Relaxed structures from a DFT study of the etch step (*O)3Si(CH3) + HF(g) + H2O(g) → (*O)2SiF(CH3) + *OH + H2O(g) (HF breaking the Si-O back bond, with H2O as the proton's relay) on α-cristobalite SiO2(101) with 4.9 single silanols per nm²

They can include metastable forms, forms that only their symmetry keeps from distorting, and reference structures, such as a clean host or a free molecule. Many lattices were held, and may come from another functional. Learned potentials proposed many of the starting structures, and made any amorphous part.

A slab (1 C, 1 F, 19 H, 63 O and 32 Si atoms), relaxed in r2SCAN+rVV10 with the first 40 atoms held:
116
Lattice="12.8567 0 0 -2.0524 12.6918 0 0 0 25" pbc="T T F"
H 7.08 2.814 6
H 3.353 5.987 6
H -0.375 9.16 6
H 8.755 12.333 6
H 1.73 0.184 6.474
H 10.859 3.357 6.474
H 7.132 6.53 6.474
H 3.405 9.703 6.474
O 5.86 1.102 7.332
O 2.133 4.275 7.332
O 11.262 7.448 7.332
O 7.535 10.621 7.332
Si 6.589 2.542 7.355
Si 2.862 5.715 7.355
Si -0.866 8.888 7.355
Si 8.264 12.061 7.355
Si 2.254 0.295 7.843
O 9.267 0.518 7.774
Si 11.383 3.467 7.843
O 5.539 3.691 7.774
Si 7.656 6.64 7.843
O 1.812 6.864 7.774
Si 3.929 9.813 7.843
O 10.941 10.037 7.774
O 0 2.816 7.898
O 9.129 5.989 7.898
O 5.402 9.162 7.898
O 1.675 12.335 7.898
Si 5.232 0.017 8.345
O 2.383 1.84 8.29
Si 1.505 3.19 8.345
O 11.512 5.013 8.29
Si 10.634 6.363 8.345
O 7.785 8.186 8.29
Si 6.907 9.536 8.345
O 4.058 11.358 8.29
O 7.806 2.577 8.414
O 4.078 5.75 8.414
O 0.351 8.923 8.414
O 9.481 12.096 8.414
Si 5.381 4.894 8.846
Si 9.102 1.718 8.853
O 10.408 2.669 8.867
O 6.679 5.851 8.862
Si 1.65 8.067 8.861
O 2.955 9.021 8.862
Si 10.776 11.239 8.852
O -0.772 12.188 8.866
O 5.289 0.617 9.846
O 1.527 3.817 9.834
O 10.66 7.04 9.808
O 6.97 10.155 9.825
O 5.205 4.293 10.332
O 8.874 1.129 10.351
O 1.458 7.525 10.371
O 10.53 10.695 10.351
H 5.381 11.991 10.866
O -0.003 2.195 11.232
O 9.087 5.486 11.201
Si 9.951 6.853 11.239
Si 6.227 9.99 11.249
Si 4.578 0.468 11.289
Si 0.827 3.586 11.267
O 5.418 8.594 11.318
O 1.731 11.754 11.339
O 5.178 11.216 11.405
O 3.528 1.694 11.489
O -0.161 4.823 11.58
O 8.976 8.096 11.558
Si 9.363 1.48 11.869
Si 5.668 4.565 11.86
Si 1.904 7.74 11.92
Si 11.022 10.909 11.878
O -0.366 10.278 12.043
O 10.792 0.785 12.145
O 9.579 3.069 12.066
O 7.134 3.952 12.152
O 5.769 6.137 12.176
O 3.373 7.125 12.17
Si 8.679 4.388 12.325
O 1.986 9.299 12.331
O -1.712 12.478 12.269
O 5.674 0.617 12.449
Si 12.344 1.154 12.371
O 1.957 3.544 12.433
O 11.107 6.806 12.371
Si 4.924 7.497 12.412
O 7.369 10.04 12.396
Si 1.158 10.678 12.416
Si 3.355 2.769 12.692
Si -0.428 5.941 12.726
Si 8.693 9.176 12.737
O 4.583 3.81 12.796
O 0.839 6.935 12.842
O 8.275 0.906 12.896
O 9.969 10.166 12.858
Si 6.84 0.574 13.568
O 12.546 1.852 13.835
O 8.951 5.008 13.804
O 5.141 8.054 13.915
O 1.297 11.283 13.916
H 1.094 12.218 14.041
O 3.215 1.965 14.114
H 9.873 4.991 14.106
O -0.811 5.198 14.128
O 8.338 8.413 14.131
H 5.201 10.899 14.064
H 6.053 8.184 14.209
H 0.544 1.717 14.26
H -0.439 4.32 14.279
H 8.744 7.554 14.297
F 6.472 1.809 14.522
C 4.819 11.763 14.606
H 3.975 2.056 14.7
H 3.812 11.518 14.955
H 5.455 11.928 15.48

A slab (1 C, 1 F, 19 H, 63 O and 32 Si atoms), relaxed in r2SCAN+rVV10 with the first 40 atoms held:
116
Lattice="12.8567 0 0 -2.0524 12.6918 0 0 0 25" pbc="T T F"
H 7.08 2.814 6
H 3.353 5.987 6
H -0.375 9.16 6
H 8.755 12.333 6
H 1.73 0.184 6.474
H 10.859 3.357 6.474
H 7.132 6.53 6.474
H 3.405 9.703 6.474
O 5.86 1.102 7.332
O 2.133 4.275 7.332
O 11.262 7.448 7.332
O 7.535 10.621 7.332
Si 6.589 2.542 7.355
Si 2.862 5.715 7.355
Si -0.866 8.888 7.355
Si 8.264 12.061 7.355
Si 2.254 0.295 7.843
O 9.267 0.518 7.774
Si 11.383 3.467 7.843
O 5.539 3.691 7.774
Si 7.656 6.64 7.843
O 1.812 6.864 7.774
Si 3.929 9.813 7.843
O 10.941 10.037 7.774
O 0 2.816 7.898
O 9.129 5.989 7.898
O 5.402 9.162 7.898
O 1.675 12.335 7.898
Si 5.232 0.017 8.345
O 2.383 1.84 8.29
Si 1.505 3.19 8.345
O 11.512 5.013 8.29
Si 10.634 6.363 8.345
O 7.785 8.186 8.29
Si 6.907 9.536 8.345
O 4.058 11.358 8.29
O 7.806 2.577 8.414
O 4.078 5.75 8.414
O 0.351 8.923 8.414
O 9.481 12.096 8.414
Si 10.777 11.238 8.85
Si 9.106 1.719 8.852
O 10.408 2.674 8.866
Si 5.379 4.892 8.852
O 6.679 5.848 8.863
Si 1.65 8.066 8.856
O 2.954 9.022 8.864
O -0.771 12.188 8.866
O 1.52 3.852 9.813
O 10.654 7.035 9.811
O 6.961 10.15 9.828
O 5.278 0.612 9.853
O 5.188 4.299 10.341
O 10.546 10.672 10.343
O 8.911 1.129 10.352
O 1.449 7.515 10.362
H 5.357 11.972 10.923
O 0.032 2.217 11.224
Si 0.82 3.633 11.245
O 9.066 5.489 11.205
Si 9.933 6.855 11.238
Si 4.577 0.489 11.305
O 5.432 8.556 11.319
Si 6.214 9.969 11.25
O 5.134 11.167 11.407
O 1.745 11.765 11.383
O 3.513 1.7 11.5
O -0.199 4.848 11.549
O 8.964 8.105 11.549
Si 9.391 1.483 11.871
Si 5.642 4.538 11.88
Si 1.895 7.724 11.908
Si 11.02 10.912 11.871
O 9.564 3.074 12.083
O 7.118 3.935 12.143
O -0.371 10.27 12.079
O 10.832 0.83 12.18
O 5.747 6.108 12.221
O 3.361 7.11 12.162
O -1.7 12.483 12.22
Si 8.655 4.389 12.327
O 1.983 9.286 12.316
Si 12.394 1.177 12.373
O 1.97 3.663 12.384
O 11.082 6.815 12.381
Si 4.912 7.477 12.418
O 7.357 10.041 12.398
Si 1.16 10.669 12.413
O 5.676 0.659 12.464
Si 3.295 2.783 12.694
Si -0.451 5.946 12.716
Si 8.686 9.182 12.732
O 4.572 3.765 12.816
O 0.82 6.941 12.836
O 8.302 0.848 12.861
O 9.959 10.18 12.851
Si 6.864 0.618 13.566
O -0.184 1.85 13.831
O 8.918 5.021 13.804
O 5.1 8.065 13.915
O 1.308 11.363 13.886
H 0.741 1.824 14.124
O 2.925 2.026 14.091
H 9.835 4.985 14.117
O -0.815 5.194 14.117
O 8.353 8.414 14.129
H 4.963 10.907 14.057
H 6.006 8.203 14.222
H 3.407 1.222 14.312
H -0.416 4.332 14.281
H 8.722 7.533 14.262
F 6.599 1.888 14.491
H 1.093 10.819 14.648
C 4.789 11.821 14.627
H 3.819 11.73 15.123
H 5.561 11.898 15.398

A slab (1 C, 1 F, 19 H, 63 O and 32 Si atoms), relaxed in r2SCAN+rVV10 with the first 40 atoms held:
116
Lattice="12.8567 0 0 -2.0524 12.6918 0 0 0 25" pbc="T T F"
H 7.08 2.814 6
H 3.353 5.987 6
H -0.375 9.16 6
H 8.755 12.333 6
H 1.73 0.184 6.474
H 10.859 3.357 6.474
H 7.132 6.53 6.474
H 3.405 9.703 6.474
O 5.86 1.102 7.332
O 2.133 4.275 7.332
O 11.262 7.448 7.332
O 7.535 10.621 7.332
Si 6.589 2.542 7.355
Si 2.862 5.715 7.355
Si -0.866 8.888 7.355
Si 8.264 12.061 7.355
Si 2.254 0.295 7.843
O 9.267 0.518 7.774
Si 11.383 3.467 7.843
O 5.539 3.691 7.774
Si 7.656 6.64 7.843
O 1.812 6.864 7.774
Si 3.929 9.813 7.843
O 10.941 10.037 7.774
O 0 2.816 7.898
O 9.129 5.989 7.898
O 5.402 9.162 7.898
O 1.675 12.335 7.898
Si 5.232 0.017 8.345
O 2.383 1.84 8.29
Si 1.505 3.19 8.345
O 11.512 5.013 8.29
Si 10.634 6.363 8.345
O 7.785 8.186 8.29
Si 6.907 9.536 8.345
O 4.058 11.358 8.29
O 7.806 2.577 8.414
O 4.078 5.75 8.414
O 0.351 8.923 8.414
O 9.481 12.096 8.414
Si 5.381 4.892 8.849
Si 10.776 11.24 8.849
Si 9.104 1.717 8.854
O 10.408 2.673 8.862
O 6.68 5.848 8.864
Si 1.65 8.066 8.859
O 2.956 9.024 8.874
O -0.769 12.187 8.868
O 5.268 0.632 9.838
O 1.537 3.806 9.838
O 10.665 7.025 9.815
O 6.922 10.155 9.83
O 8.906 1.144 10.349
O 5.194 4.294 10.337
O 10.531 10.685 10.344
O 1.454 7.516 10.367
O 0.042 2.136 11.223
O 9.139 5.413 11.2
O 5.578 8.355 11.23
Si 4.61 0.409 11.289
Si 0.851 3.539 11.27
Si 9.975 6.798 11.25
Si 6.226 9.846 11.254
O 1.868 11.631 11.322
O 3.476 1.547 11.536
H 4.152 10.591 11.484
O -0.149 4.76 11.603
O 8.983 8.023 11.588
O 5.054 10.925 11.564
Si 9.397 1.421 11.867
Si 5.69 4.452 11.87
Si 1.931 7.681 11.911
Si 11.046 10.869 11.865
O -0.331 10.236 11.984
O 10.833 0.722 12.122
O 9.625 3.004 12.133
O 7.173 3.853 12.085
O 3.41 7.07 12.105
Si 8.704 4.319 12.32
O 5.771 5.992 12.32
O -1.671 12.428 12.287
O 5.702 0.574 12.446
Si 12.376 1.103 12.366
O 1.993 3.496 12.426
O 11.142 6.762 12.374
Si 4.968 7.388 12.39
O 2.024 9.238 12.353
O 7.389 9.994 12.37
Si 1.183 10.618 12.401
Si 3.351 2.662 12.707
Si -0.402 5.888 12.74
Si 8.711 9.135 12.738
O 4.632 3.636 12.783
O 0.879 6.872 12.838
O 10.002 10.111 12.842
O 8.325 0.808 12.887
Si 6.882 0.534 13.556
O -0.285 1.812 13.826
O 8.91 4.973 13.797
O 5.129 8.079 13.844
O 1.284 11.251 13.89
H 1.07 12.184 14.008
O 3.174 1.889 14.142
H 9.814 4.937 14.144
O 8.351 8.407 14.149
O -0.769 5.162 14.152
H 6.028 8.202 14.177
H 5.308 10.897 14.153
H 0.563 1.667 14.262
H -0.429 4.27 14.286
H 8.732 7.537 14.317
F 6.543 1.797 14.483
C 4.828 11.749 14.634
H 3.904 2.009 14.761
H 3.807 11.456 14.896
H 5.367 11.972 15.559

A slab (1 C, 1 F, 19 H, 63 O and 32 Si atoms), relaxed in r2SCAN+rVV10 with the first 40 atoms held:
116
Lattice="12.8567 0 0 -2.0524 12.6918 0 0 0 25" pbc="T T F"
H 7.08 2.814 6
H 3.353 5.987 6
H -0.375 9.16 6
H 8.755 12.333 6
H 1.73 0.184 6.474
H 10.859 3.357 6.474
H 7.132 6.53 6.474
H 3.405 9.703 6.474
O 5.86 1.102 7.332
O 2.133 4.275 7.332
O 11.262 7.448 7.332
O 7.535 10.621 7.332
Si 6.589 2.542 7.355
Si 2.862 5.715 7.355
Si -0.866 8.888 7.355
Si 8.264 12.061 7.355
Si 2.254 0.295 7.843
O 9.267 0.518 7.774
Si 11.383 3.467 7.843
O 5.539 3.691 7.774
Si 7.656 6.64 7.843
O 1.812 6.864 7.774
Si 3.929 9.813 7.843
O 10.941 10.037 7.774
O 0 2.816 7.898
O 9.129 5.989 7.898
O 5.402 9.162 7.898
O 1.675 12.335 7.898
Si 5.232 0.017 8.345
O 2.383 1.84 8.29
Si 1.505 3.19 8.345
O 11.512 5.013 8.29
Si 10.634 6.363 8.345
O 7.785 8.186 8.29
Si 6.907 9.536 8.345
O 4.058 11.358 8.29
O 7.806 2.577 8.414
O 4.078 5.75 8.414
O 0.351 8.923 8.414
O 9.481 12.096 8.414
Si 9.104 1.718 8.85
O 10.406 2.672 8.867
Si 5.378 4.892 8.851
O 6.679 5.847 8.864
Si 1.65 8.066 8.856
O 2.954 9.02 8.864
Si 10.781 11.239 8.853
O -0.772 12.193 8.863
O 5.297 0.637 9.84
O 1.516 3.852 9.814
O 10.636 7.026 9.817
O 6.957 10.142 9.83
O 8.893 1.113 10.343
O 5.186 4.296 10.34
O 1.445 7.514 10.361
O 10.586 10.685 10.356
H 5.346 11.968 10.847
O -0.021 2.256 11.219
Si 0.803 3.65 11.241
O 9.035 5.514 11.242
Si 9.916 6.874 11.249
Si 4.565 0.5 11.271
Si 6.204 9.987 11.254
O 1.755 11.764 11.315
O 5.432 8.568 11.351
O 5.12 11.186 11.366
O 3.48 1.697 11.452
O -0.193 4.885 11.54
O 8.966 8.139 11.557
Si 9.356 1.471 11.865
Si 5.615 4.538 11.884
Si 1.891 7.738 11.905
Si 11.036 10.958 11.89
O 9.522 3.066 12.052
O 10.8 0.833 12.186
O 7.09 3.937 12.178
O 5.718 6.105 12.23
O 3.349 7.111 12.165
O -0.348 10.362 12.158
O -1.713 12.536 12.219
Si 8.634 4.387 12.337
O 2.001 9.305 12.283
Si 12.355 1.212 12.371
O 1.95 3.65 12.386
O 11.068 6.83 12.389
Si 4.897 7.484 12.438
O 7.355 10.081 12.391
Si 1.206 10.7 12.41
O 5.636 0.712 12.454
Si 3.27 2.754 12.67
Si -0.456 5.971 12.717
Si 8.686 9.229 12.732
O 4.548 3.741 12.81
O 0.805 6.975 12.838
O 9.962 10.221 12.849
O 8.267 0.835 12.858
Si 6.821 0.62 13.554
O -0.237 1.9 13.827
O 8.911 4.954 13.836
O 5.065 8.047 13.943
O 1.418 11.372 13.888
H 3.23 1.029 14.122
H 0.679 1.852 14.143
O 2.937 1.948 14.051
H 9.838 4.963 14.118
O -0.817 5.2 14.108
O 8.344 8.482 14.136
H 5.954 8.284 14.237
F 4.708 11.841 14.165
H -0.431 4.326 14.251
H 8.802 7.662 14.346
H 2.226 11.117 14.348
H 6.646 2.837 14.582
C 6.561 1.804 14.926
H 5.571 1.683 15.375
H 7.309 1.642 15.707

A slab (1 C, 1 F, 19 H, 63 O and 32 Si atoms), relaxed in r2SCAN+rVV10 with the first 40 atoms held:
116
Lattice="12.8567 0 0 -2.0524 12.6918 0 0 0 25" pbc="T T F"
H 7.08 2.814 6
H 3.353 5.987 6
H -0.375 9.16 6
H 8.755 12.333 6
H 1.73 0.184 6.474
H 10.859 3.357 6.474
H 7.132 6.53 6.474
H 3.405 9.703 6.474
O 5.86 1.102 7.332
O 2.133 4.275 7.332
O 11.262 7.448 7.332
O 7.535 10.621 7.332
Si 6.589 2.542 7.355
Si 2.862 5.715 7.355
Si -0.866 8.888 7.355
Si 8.264 12.061 7.355
Si 2.254 0.295 7.843
O 9.267 0.518 7.774
Si 11.383 3.467 7.843
O 5.539 3.691 7.774
Si 7.656 6.64 7.843
O 1.812 6.864 7.774
Si 3.929 9.813 7.843
O 10.941 10.037 7.774
O 0 2.816 7.898
O 9.129 5.989 7.898
O 5.402 9.162 7.898
O 1.675 12.335 7.898
Si 5.232 0.017 8.345
O 2.383 1.84 8.29
Si 1.505 3.19 8.345
O 11.512 5.013 8.29
Si 10.634 6.363 8.345
O 7.785 8.186 8.29
Si 6.907 9.536 8.345
O 4.058 11.358 8.29
O 7.806 2.577 8.414
O 4.078 5.75 8.414
O 0.351 8.923 8.414
O 9.481 12.096 8.414
Si 10.777 11.24 8.849
Si 9.106 1.718 8.853
O 10.407 2.676 8.863
Si 5.379 4.892 8.855
O 6.682 5.843 8.865
Si 1.65 8.068 8.855
O 2.957 9.017 8.868
O -0.77 12.188 8.868
O 5.28 0.638 9.835
O 1.536 3.835 9.821
O 10.671 7.012 9.82
O 6.897 10.165 9.829
O 10.546 10.678 10.345
O 8.925 1.144 10.352
O 5.184 4.309 10.353
O 1.434 7.529 10.365
O 0.069 2.153 11.211
O 9.114 5.425 11.215
O 5.672 8.296 11.239
Si 4.613 0.43 11.279
Si 0.851 3.572 11.251
Si 9.977 6.797 11.254
Si 6.248 9.821 11.264
O 1.855 11.666 11.342
O 3.47 1.566 11.496
O -0.176 4.773 11.577
O 9.004 8.034 11.583
O 5.046 10.864 11.557
Si 9.411 1.43 11.867
Si 5.648 4.435 11.9
Si 1.925 7.685 11.902
Si 11.051 10.883 11.867
O -0.326 10.252 12.023
O 9.6 3.017 12.137
O 7.144 3.85 12.117
O 3.411 7.088 12.064
O 10.854 0.767 12.157
Si 8.677 4.327 12.325
O -1.669 12.444 12.266
O 5.698 0.661 12.446
Si 12.407 1.132 12.368
O 2.007 3.582 12.389
O 5.719 5.96 12.402
O 11.133 6.755 12.389
Si 4.965 7.387 12.386
O 2.001 9.231 12.388
O 7.413 9.973 12.385
Si 1.2 10.63 12.39
H 4.703 10.816 12.46
Si 3.295 2.648 12.692
Si -0.404 5.883 12.735
Si 8.739 9.128 12.75
O 4.613 3.579 12.809
O 0.882 6.862 12.833
O 8.335 0.798 12.878
O 10.018 10.122 12.852
Si 6.881 0.612 13.545
O -0.202 1.842 13.819
O 8.884 4.965 13.813
O 5.068 8.133 13.822
O 1.322 11.399 13.833
H 3.196 0.93 14.125
H 0.714 1.806 14.136
O 2.949 1.866 14.085
H 9.795 4.942 14.143
O -0.756 5.141 14.143
F 4.789 11.812 14.136
H 5.953 8.303 14.172
O 8.417 8.386 14.162
H -0.431 4.238 14.255
H 8.734 7.483 14.278
H 6.749 2.813 14.605
H 1.251 10.866 14.63
C 6.606 1.78 14.927
H 5.593 1.692 15.327
H 7.314 1.574 15.735

A slab (1 C, 1 F, 19 H, 63 O and 32 Si atoms), relaxed in r2SCAN+rVV10 with the first 40 atoms held:
116
Lattice="12.8567 0 0 -2.0524 12.6918 0 0 0 25" pbc="T T F"
H 7.08 2.814 6
H 3.353 5.987 6
H -0.375 9.16 6
H 8.755 12.333 6
H 1.73 0.184 6.474
H 10.859 3.357 6.474
H 7.132 6.53 6.474
H 3.405 9.703 6.474
O 5.86 1.102 7.332
O 2.133 4.275 7.332
O 11.262 7.448 7.332
O 7.535 10.621 7.332
Si 6.589 2.542 7.355
Si 2.862 5.715 7.355
Si -0.866 8.888 7.355
Si 8.264 12.061 7.355
Si 2.254 0.295 7.843
O 9.267 0.518 7.774
Si 11.383 3.467 7.843
O 5.539 3.691 7.774
Si 7.656 6.64 7.843
O 1.812 6.864 7.774
Si 3.929 9.813 7.843
O 10.941 10.037 7.774
O 0 2.816 7.898
O 9.129 5.989 7.898
O 5.402 9.162 7.898
O 1.675 12.335 7.898
Si 5.232 0.017 8.345
O 2.383 1.84 8.29
Si 1.505 3.19 8.345
O 11.512 5.013 8.29
Si 10.634 6.363 8.345
O 7.785 8.186 8.29
Si 6.907 9.536 8.345
O 4.058 11.358 8.29
O 7.806 2.577 8.414
O 4.078 5.75 8.414
O 0.351 8.923 8.414
O 9.481 12.096 8.414
Si 9.105 1.717 8.853
O 10.406 2.676 8.862
Si 5.378 4.891 8.853
O 6.68 5.845 8.865
Si 1.65 8.066 8.854
O 2.956 9.022 8.875
Si 10.78 11.24 8.85
O -0.769 12.191 8.866
O 5.269 0.653 9.83
O 1.526 3.84 9.82
O 10.643 7.011 9.824
O 6.923 10.144 9.833
O 8.917 1.13 10.344
O 5.177 4.298 10.345
O 1.438 7.509 10.357
O 10.588 10.678 10.351
O 0.018 2.2 11.215
Si 0.826 3.603 11.248
O 9.094 5.437 11.244
Si 4.597 0.456 11.275
Si 9.944 6.818 11.262
O 5.58 8.356 11.27
Si 6.209 9.858 11.255
O 1.89 11.661 11.325
O 3.438 1.573 11.498
H 4.129 10.554 11.514
O 5.016 10.93 11.493
O -0.176 4.827 11.566
O 8.974 8.063 11.588
Si 9.384 1.407 11.868
Si 5.634 4.443 11.892
Si 1.92 7.686 11.894
Si 11.059 10.921 11.881
O 9.559 2.997 12.135
O 7.123 3.851 12.122
O 3.388 7.059 12.095
O -0.312 10.321 12.105
O 10.836 0.765 12.159
O -1.674 12.489 12.247
Si 8.656 4.32 12.339
O 2.051 9.254 12.3
O 5.67 0.695 12.447
Si 12.38 1.163 12.368
O 1.98 3.598 12.388
O 5.723 5.979 12.355
O 11.105 6.789 12.394
Si 4.94 7.387 12.41
O 7.373 10.03 12.369
Si 1.232 10.644 12.41
Si 3.27 2.666 12.69
Si -0.426 5.924 12.733
Si 8.704 9.185 12.733
O 4.585 3.604 12.799
O 0.847 6.923 12.836
O 9.993 10.166 12.835
O 8.315 0.727 12.856
Si 6.86 0.582 13.539
O -0.233 1.866 13.821
O 8.867 4.929 13.835
O 5.046 8.077 13.868
O 1.393 11.321 13.889
O 2.921 1.898 14.089
O -0.771 5.172 14.135
H 3.186 0.971 14.162
H 0.677 1.816 14.152
H 9.778 4.919 14.162
H 5.924 8.312 14.195
O 8.357 8.472 14.154
F 4.671 11.818 14.181
H -0.419 4.282 14.261
H 2.221 11.132 14.347
H 8.783 7.635 14.361
H 6.787 2.818 14.553
C 6.638 1.793 14.897
H 5.634 1.729 15.326
H 7.36 1.594 15.693

A slab (1 C, 1 F, 19 H, 63 O and 32 Si atoms), relaxed in r2SCAN+rVV10 with the first 40 atoms held:
116
Lattice="12.8567 0 0 -2.0524 12.6918 0 0 0 25" pbc="T T F"
H 7.08 2.814 6
H 3.353 5.987 6
H -0.375 9.16 6
H 8.755 12.333 6
H 1.73 0.184 6.474
H 10.859 3.357 6.474
H 7.132 6.53 6.474
H 3.405 9.703 6.474
O 5.86 1.102 7.332
O 2.133 4.275 7.332
O 11.262 7.448 7.332
O 7.535 10.621 7.332
Si 6.589 2.542 7.355
Si 2.862 5.715 7.355
Si -0.866 8.888 7.355
Si 8.264 12.061 7.355
Si 2.254 0.294 7.843
O 9.266 0.518 7.774
Si 11.383 3.467 7.843
O 5.539 3.691 7.774
Si 7.656 6.64 7.843
O 1.812 6.864 7.774
Si 3.929 9.813 7.843
O 10.942 10.037 7.774
O 0 2.816 7.898
O 9.129 5.989 7.898
O 5.402 9.162 7.898
O 1.675 12.335 7.898
Si 5.232 0.017 8.345
O 2.383 1.84 8.29
Si 1.505 3.19 8.345
O 11.512 5.013 8.29
Si 10.634 6.363 8.345
O 7.785 8.186 8.29
Si 6.907 9.536 8.345
O 4.058 11.358 8.29
O 7.806 2.577 8.414
O 4.078 5.75 8.414
O 0.351 8.923 8.414
O 9.48 12.096 8.414
Si 10.777 11.24 8.849
Si 9.106 1.717 8.853
O 10.407 2.676 8.863
Si 5.379 4.891 8.855
O 6.682 5.844 8.865
Si 1.651 8.068 8.855
O 2.957 9.017 8.868
O -0.77 12.188 8.869
O 5.282 0.641 9.834
O 1.537 3.837 9.821
O 10.666 7.011 9.822
O 6.898 10.17 9.827
O 8.928 1.135 10.348
O 10.549 10.678 10.345
O 5.187 4.309 10.354
O 1.434 7.53 10.365
O 0.059 2.167 11.213
O 9.105 5.442 11.233
O 5.677 8.304 11.242
Si 4.614 0.439 11.278
Si 0.848 3.581 11.25
Si 9.975 6.808 11.26
Si 6.248 9.831 11.263
O 1.854 11.676 11.342
O 3.471 1.576 11.493
O -0.172 4.788 11.572
O 9.012 8.053 11.59
O 5.044 10.872 11.552
Si 9.413 1.431 11.862
Si 5.649 4.438 11.901
Si 1.929 7.69 11.9
Si 11.057 10.893 11.865
O -0.322 10.26 12.026
O 9.602 3.021 12.111
O 7.143 3.85 12.124
O 3.415 7.094 12.061
O 10.855 0.769 12.162
Si 8.677 4.325 12.329
O -1.66 12.456 12.251
O 5.697 0.671 12.446
Si 12.408 1.139 12.367
O 2.004 3.588 12.39
O 5.721 5.965 12.396
O 11.135 6.766 12.393
Si 4.97 7.392 12.385
O 2.007 9.237 12.382
O 7.414 9.992 12.382
Si 1.204 10.635 12.39
H 4.706 10.829 12.458
Si 3.294 2.655 12.691
Si -0.401 5.893 12.734
O 4.611 3.588 12.811
O 0.886 6.871 12.836
Si 8.741 9.151 12.751
O 8.335 0.809 12.877
O 10.021 10.142 12.855
Si 6.881 0.62 13.544
O -0.196 1.838 13.822
O 8.892 4.929 13.829
O 5.072 8.133 13.824
O 1.33 11.398 13.837
H 3.2 0.938 14.127
H 0.722 1.804 14.133
O 2.946 1.871 14.083
H 9.807 4.921 14.145
O -0.754 5.15 14.141
F 4.79 11.818 14.131
H 5.957 8.3 14.174
O 8.402 8.423 14.167
H -0.404 4.259 14.269
H 8.79 7.559 14.338
H 6.732 2.816 14.614
H 1.296 10.856 14.63
C 6.609 1.779 14.933
H 5.604 1.674 15.348
H 7.333 1.58 15.728

A slab (1 C, 1 F, 19 H, 63 O and 32 Si atoms), relaxed in r2SCAN+rVV10 with the first 40 atoms held:
116
Lattice="12.8567 0 0 -2.0524 12.6918 0 0 0 25" pbc="T T F"
H 7.08 2.814 6
H 3.353 5.987 6
H -0.375 9.16 6
H 8.755 12.333 6
H 1.73 0.184 6.474
H 10.859 3.357 6.474
H 7.132 6.53 6.474
H 3.405 9.703 6.474
O 5.86 1.102 7.332
O 2.133 4.275 7.332
O 11.262 7.448 7.332
O 7.535 10.621 7.332
Si 6.589 2.542 7.355
Si 2.862 5.715 7.355
Si -0.866 8.888 7.355
Si 8.264 12.061 7.355
Si 2.254 0.295 7.843
O 9.267 0.518 7.774
Si 11.383 3.467 7.843
O 5.539 3.691 7.774
Si 7.656 6.64 7.843
O 1.812 6.864 7.774
Si 3.929 9.813 7.843
O 10.941 10.037 7.774
O 0 2.816 7.898
O 9.129 5.989 7.898
O 5.402 9.162 7.898
O 1.675 12.335 7.898
Si 5.232 0.017 8.345
O 2.383 1.84 8.29
Si 1.505 3.19 8.345
O 11.512 5.013 8.29
Si 10.634 6.363 8.345
O 7.785 8.186 8.29
Si 6.907 9.536 8.345
O 4.058 11.358 8.29
O 7.806 2.577 8.414
O 4.078 5.75 8.414
O 0.351 8.923 8.414
O 9.481 12.096 8.414
O 10.412 2.664 8.844
Si 10.772 11.242 8.844
Si 9.107 1.715 8.86
Si 5.373 4.887 8.852
O 6.676 5.843 8.863
Si 1.648 8.063 8.851
O 2.956 9.016 8.872
O -0.768 12.18 8.867
O 1.625 3.905 9.782
O 10.712 7.052 9.801
O 5.29 0.557 9.875
O 6.846 10.134 9.856
O 5.154 4.273 10.334
O 10.468 10.713 10.337
O 8.981 1.171 10.381
O 1.434 7.487 10.351
O 0.341 2.146 11.153
Si 1.038 3.598 11.24
O 8.98 5.705 11.211
O 1.69 11.529 11.167
Si 4.603 0.211 11.291
Si 10.033 6.919 11.253
O 5.701 8.218 11.262
Si 6.263 9.741 11.309
O 3.596 1.419 11.643
O -0.042 4.725 11.619
O 9.218 8.257 11.597
O 9.869 3.33 11.67
Si 9.636 1.725 11.773
Si 5.748 4.337 11.84
O 5.027 10.685 11.769
Si 11.015 10.918 11.837
O 7.273 3.844 11.882
Si 1.92 7.64 11.885
O -0.455 10.085 11.93
O 11.033 0.943 12.027
O 3.416 7.062 12.058
Si 8.761 4.412 12.163
O -1.53 12.46 12.194
Si 12.596 1.178 12.304
O 2.243 3.61 12.325
O 1.939 9.195 12.345
Si 1.048 10.54 12.27
O 5.711 5.849 12.392
O 11.193 6.695 12.357
Si 4.987 7.276 12.363
O 7.409 9.924 12.425
O 5.677 0.026 12.505
Si 3.444 2.603 12.732
O 4.83 3.422 12.814
Si -0.36 5.833 12.751
Si 8.817 9.236 12.82
O 0.918 6.828 12.862
O 9.97 10.362 12.93
O 8.667 1.612 13.039
Si 4.513 11.479 13.083
H 8.479 0.77 13.466
O 8.905 4.816 13.725
O 1.073 11.385 13.675
O -0.021 1.877 13.761
O 5.244 7.996 13.805
F 5.821 12.054 13.822
H 0.896 1.86 14.084
H 9.796 4.946 14.072
O 2.988 1.935 14.154
H -0.45 4.173 14.241
O -0.712 5.1 14.158
H 3.253 1.011 14.258
O 8.733 8.493 14.252
H 3.068 9.797 14.268
H 7.976 7.917 14.402
H 0.661 10.961 14.434
C 3.793 10.567 14.507
H 4.851 7.578 14.575
H 4.635 10.11 15.029
H 3.333 11.299 15.177
